Relaxed structures from a DFT study of N on O's site next to N on O's site in Si2N2O (Cmc21)

They can include metastable forms, forms that only their symmetry keeps from distorting, and reference structures, such as a clean host or a free molecule. Many lattices were held, and may come from another functional. Learned potentials proposed many of the starting structures, and made any amorphous part.

A supercell with the defect (34 N, 14 O and 32 Si atoms, charge +2), relaxed in r2SCAN:
80
Lattice="8.8847 5.501 0 4.4423 -8.2515 4.8559 4.4423 2.7505 -9.7118" pbc="T T T"
Si 7.296 -0.858 -7.278
Si 6.014 1.901 -7.257
Si 11.614 1.937 -7.288
Si 10.407 4.677 -7.28
O 4.434 1.562 -7.091
O 8.83 4.341 -7.117
N 6.955 0.667 -6.532
N 10.737 0.67 -6.541
N 6.349 3.427 -6.525
N 11.281 3.434 -6.502
N 15.208 3.436 -6.534
N 10.789 6.184 -6.511
Si 5.996 -1.905 -4.858
Si 11.73 -1.917 -4.882
Si 15.941 0.748 -4.927
Si 7.331 0.811 -4.864
Si 10.439 0.809 -4.858
Si 11.722 3.55 -4.86
Si 6.034 3.573 -4.847
Si 10.455 6.356 -4.836
O 13.327 -1.684 -4.688
O 8.884 1.131 -4.559
O 13.299 3.864 -4.583
N 6.489 -3.413 -4.09
N 11.238 -3.409 -4.086
N 6.931 -0.686 -4.105
N 10.849 -0.686 -4.1
N 15.753 -0.692 -4.063
N 11.371 2.047 -4.109
N 6.441 2.077 -4.117
N 10.78 4.809 -4.08
Si 11.751 1.876 -2.451
Si 6.041 -3.58 -2.411
Si 11.701 -3.577 -2.413
Si 7.336 -0.849 -2.439
Si 10.459 -0.846 -2.432
Si 16.182 -0.841 -2.394
Si 6.173 1.931 -2.443
Si 10.695 4.752 -2.403
O 8.899 -1.219 -2.212
O 13.34 1.606 -2.227
O 4.6 1.816 -2.171
N 6.977 -4.816 -1.667
N 6.394 -2.073 -1.681
N 11.394 -2.07 -1.655
N 2.395 0.644 -1.659
N 7.006 0.661 -1.678
N 10.827 0.657 -1.677
N 11.301 3.369 -1.652
N 8.917 5.157 -1.708
N 6.613 3.399 -1.623
Si 1.841 0.736 -0.073
Si 7.349 -4.652 0.005
Si 2.873 -2 0.017
Si 6.004 -1.939 -0.017
Si 11.771 -1.897 0.01
Si 7.315 0.803 0.009
Si 10.437 0.806 -0.013
Si 6.024 3.514 0.008
O 4.425 -1.63 0.196
O 8.919 -4.305 0.293
O 13.334 -1.541 0.315
O 8.879 1.147 0.268
N 7.019 -6.193 0.741
N 6.367 -3.448 0.744
N 6.873 -0.681 0.748
N 10.775 -0.706 0.749
N 11.473 -3.448 0.765
N 1.993 -0.712 0.783
N 6.396 2.045 0.771
N 11.376 2.022 0.76
Si 7.483 -6.245 2.388
Si 5.97 -3.596 2.411
Si 11.607 -3.475 2.444
Si 10.282 -0.765 2.388
O 4.414 -3.983 2.68
O 8.739 -1.069 2.661
N 6.924 -4.819 3.164
N 11.001 -2.092 3.185
N 13.35 -2.35 4.171

A supercell with the defect (34 N, 14 O and 32 Si atoms, charge +2), relaxed in HSE06:
80
Lattice="8.8847 5.501 0 4.4423 -8.2515 4.8559 4.4423 2.7505 -9.7118" pbc="T T T"
Si 7.296 -0.854 -7.277
Si 6.018 1.904 -7.259
Si 11.615 1.939 -7.287
Si 10.412 4.679 -7.279
O 4.435 1.589 -7.107
O 8.833 4.364 -7.126
N 6.943 0.664 -6.528
N 10.755 0.666 -6.535
N 6.366 3.424 -6.522
N 11.27 3.43 -6.497
N 15.224 3.432 -6.528
N 10.805 6.179 -6.506
Si 5.997 -1.907 -4.856
Si 11.729 -1.918 -4.879
Si 15.924 0.747 -4.922
Si 7.329 0.808 -4.863
Si 10.443 0.807 -4.856
Si 11.721 3.548 -4.858
Si 6.038 3.57 -4.848
Si 10.459 6.353 -4.836
O 13.324 -1.7 -4.692
O 8.885 1.111 -4.572
O 13.299 3.849 -4.596
N 6.493 -3.41 -4.085
N 11.232 -3.406 -4.081
N 6.919 -0.683 -4.1
N 10.86 -0.683 -4.095
N 15.742 -0.69 -4.061
N 6.455 2.081 -4.113
N 11.36 2.052 -4.103
N 10.791 4.812 -4.075
Si 6.041 -3.578 -2.409
Si 11.703 -3.574 -2.413
Si 7.333 -0.846 -2.437
Si 10.46 -0.844 -2.43
Si 16.181 -0.838 -2.396
Si 6.169 1.932 -2.443
Si 11.751 1.879 -2.449
Si 10.708 4.751 -2.4
O 8.897 -1.199 -2.222
O 13.34 1.619 -2.237
O 4.594 1.817 -2.192
N 6.964 -4.819 -1.663
N 6.404 -2.076 -1.676
N 2.396 0.646 -1.656
N 6.992 0.66 -1.674
N 10.838 0.656 -1.672
N 8.914 5.166 -1.695
N 11.381 -2.074 -1.649
N 6.608 3.397 -1.62
N 11.299 3.368 -1.648
Si 1.853 0.735 -0.069
Si 7.347 -4.654 0.004
Si 2.873 -2 0.019
Si 6.007 -1.941 -0.015
Si 11.77 -1.9 0.011
Si 7.313 0.802 0.009
Si 10.44 0.805 -0.012
Si 6.022 3.513 0.01
O 4.428 -1.651 0.192
O 8.92 -4.325 0.279
O 13.335 -1.563 0.305
O 8.88 1.127 0.258
N 7.005 -6.188 0.745
N 6.383 -3.444 0.749
N 11.461 -3.444 0.771
N 2.003 -0.71 0.783
N 6.862 -0.676 0.752
N 10.791 -0.701 0.755
N 6.407 2.049 0.776
N 11.363 2.028 0.766
Si 7.477 -6.242 2.387
Si 5.976 -3.593 2.412
Si 11.588 -3.477 2.449
Si 10.287 -0.759 2.387
O 8.742 -1.049 2.646
O 4.416 -3.963 2.667
N 6.916 -4.823 3.17
N 10.992 -2.092 3.19
N 13.347 -2.35 4.163

A supercell with the defect (34 N, 14 O and 32 Si atoms, charge +2), relaxed in PBEsol:
80
Lattice="8.8847 5.501 0 4.4423 -8.2515 4.8559 4.4423 2.7505 -9.7118" pbc="T T T"
Si 7.296 -0.867 -7.279
Si 6.003 1.893 -7.255
Si 11.61 1.93 -7.289
Si 10.396 4.672 -7.285
O 4.43 1.511 -7.063
O 8.825 4.291 -7.105
N 10.7 0.674 -6.551
N 6.976 0.67 -6.542
N 6.317 3.432 -6.534
N 11.299 3.439 -6.513
N 15.177 3.441 -6.544
N 10.759 6.188 -6.519
Si 5.99 -1.902 -4.859
Si 11.736 -1.909 -4.889
Si 7.335 0.816 -4.867
Si 10.429 0.816 -4.86
Si 15.968 0.753 -4.935
Si 11.726 3.556 -4.862
Si 6.024 3.583 -4.847
Si 10.448 6.362 -4.836
O 13.333 -1.646 -4.683
O 13.298 3.89 -4.551
O 8.881 1.169 -4.524
N 6.492 -3.411 -4.095
N 11.242 -3.403 -4.091
N 6.948 -0.689 -4.115
N 10.835 -0.686 -4.109
N 15.775 -0.692 -4.067
N 11.385 2.044 -4.12
N 6.418 2.074 -4.128
N 10.759 4.806 -4.093
Si 11.752 1.868 -2.455
Si 6.04 -3.587 -2.416
Si 11.701 -3.585 -2.417
Si 7.346 -0.86 -2.444
Si 10.456 -0.857 -2.436
Si 16.185 -0.85 -2.391
Si 6.186 1.929 -2.445
Si 10.681 4.75 -2.408
O 8.902 -1.27 -2.197
O 13.34 1.575 -2.215
O 4.614 1.813 -2.13
N 6.997 -4.814 -1.673
N 6.377 -2.07 -1.69
N 11.42 -2.067 -1.664
N 2.405 0.639 -1.665
N 7.034 0.659 -1.687
N 10.808 0.656 -1.685
N 11.296 3.362 -1.658
N 8.926 5.158 -1.717
N 6.639 3.397 -1.627
Si 1.83 0.74 -0.08
Si 7.352 -4.645 0.006
Si 2.87 -1.995 0.013
Si 5.994 -1.934 -0.022
Si 11.777 -1.89 0.008
Si 7.322 0.808 0.008
Si 10.431 0.809 -0.015
Si 6.029 3.522 -0.001
O 4.418 -1.586 0.206
O 8.915 -4.264 0.325
O 13.333 -1.503 0.346
O 8.88 1.184 0.298
N 7.043 -6.199 0.731
N 6.339 -3.453 0.734
N 11.496 -3.453 0.749
N 6.89 -0.686 0.739
N 10.751 -0.713 0.739
N 1.97 -0.715 0.779
N 6.378 2.042 0.761
N 11.396 2.015 0.752
Si 7.497 -6.247 2.385
Si 5.954 -3.603 2.409
Si 11.636 -3.473 2.435
Si 10.265 -0.772 2.384
O 4.406 -4.029 2.706
O 8.729 -1.119 2.693
N 6.934 -4.815 3.154
N 11.015 -2.09 3.175
N 13.357 -2.348 4.172

A supercell with the defect (34 N, 14 O and 32 Si atoms, charge +2), relaxed in RPBE:
80
Lattice="8.8847 5.501 0 4.4423 -8.2515 4.8559 4.4423 2.7505 -9.7118" pbc="T T T"
Si 7.301 -0.879 -7.278
Si 5.996 1.882 -7.253
Si 11.607 1.923 -7.29
Si 10.385 4.665 -7.286
O 8.82 4.238 -7.09
O 4.43 1.454 -7.046
N 10.663 0.68 -6.562
N 15.146 3.448 -6.553
N 7.003 0.674 -6.55
N 6.284 3.438 -6.541
N 11.32 3.446 -6.521
N 10.73 6.194 -6.525
Si 5.987 -1.89 -4.86
Si 11.737 -1.899 -4.891
Si 7.345 0.828 -4.868
Si 10.421 0.828 -4.862
Si 15.965 0.756 -4.938
Si 11.732 3.566 -4.863
Si 6.016 3.593 -4.846
Si 10.44 6.371 -4.834
O 13.332 -1.599 -4.673
O 8.882 1.23 -4.507
O 13.299 3.942 -4.532
N 6.482 -3.409 -4.099
N 11.249 -3.401 -4.095
N 6.977 -0.692 -4.125
N 10.807 -0.687 -4.119
N 15.791 -0.694 -4.068
N 11.414 2.039 -4.131
N 6.393 2.07 -4.137
N 10.733 4.801 -4.099
Si 11.758 1.854 -2.458
Si 6.039 -3.597 -2.415
Si 11.701 -3.593 -2.416
Si 7.354 -0.872 -2.445
Si 10.449 -0.867 -2.438
Si 16.191 -0.86 -2.388
Si 6.194 1.921 -2.446
Si 10.685 4.744 -2.411
O 8.903 -1.328 -2.184
O 13.343 1.52 -2.201
O 4.625 1.776 -2.107
N 7.029 -4.808 -1.679
N 6.351 -2.065 -1.7
N 11.448 -2.06 -1.673
N 2.412 0.634 -1.668
N 7.068 0.66 -1.695
N 10.781 0.658 -1.694
N 11.311 3.357 -1.663
N 8.929 5.154 -1.717
N 6.64 3.396 -1.631
Si 1.836 0.74 -0.082
Si 7.358 -4.636 0.008
Si 2.877 -1.991 0.014
Si 5.988 -1.926 -0.024
Si 11.782 -1.879 0.008
Si 7.329 0.817 0.007
Si 10.424 0.818 -0.016
Si 6.025 3.529 -0.002
O 4.418 -1.537 0.219
O 8.915 -4.217 0.35
O 8.88 1.239 0.315
O 13.331 -1.451 0.363
N 7.068 -6.204 0.723
N 6.311 -3.459 0.725
N 11.52 -3.456 0.74
N 6.915 -0.69 0.73
N 10.72 -0.719 0.73
N 11.425 2.005 0.744
N 1.953 -0.721 0.777
N 6.35 2.035 0.752
Si 7.513 -6.252 2.384
Si 5.943 -3.613 2.408
Si 11.64 -3.474 2.43
Si 10.247 -0.779 2.383
O 4.403 -4.085 2.725
O 8.718 -1.169 2.712
N 6.956 -4.808 3.144
N 11.016 -2.09 3.17
N 13.359 -2.335 4.168
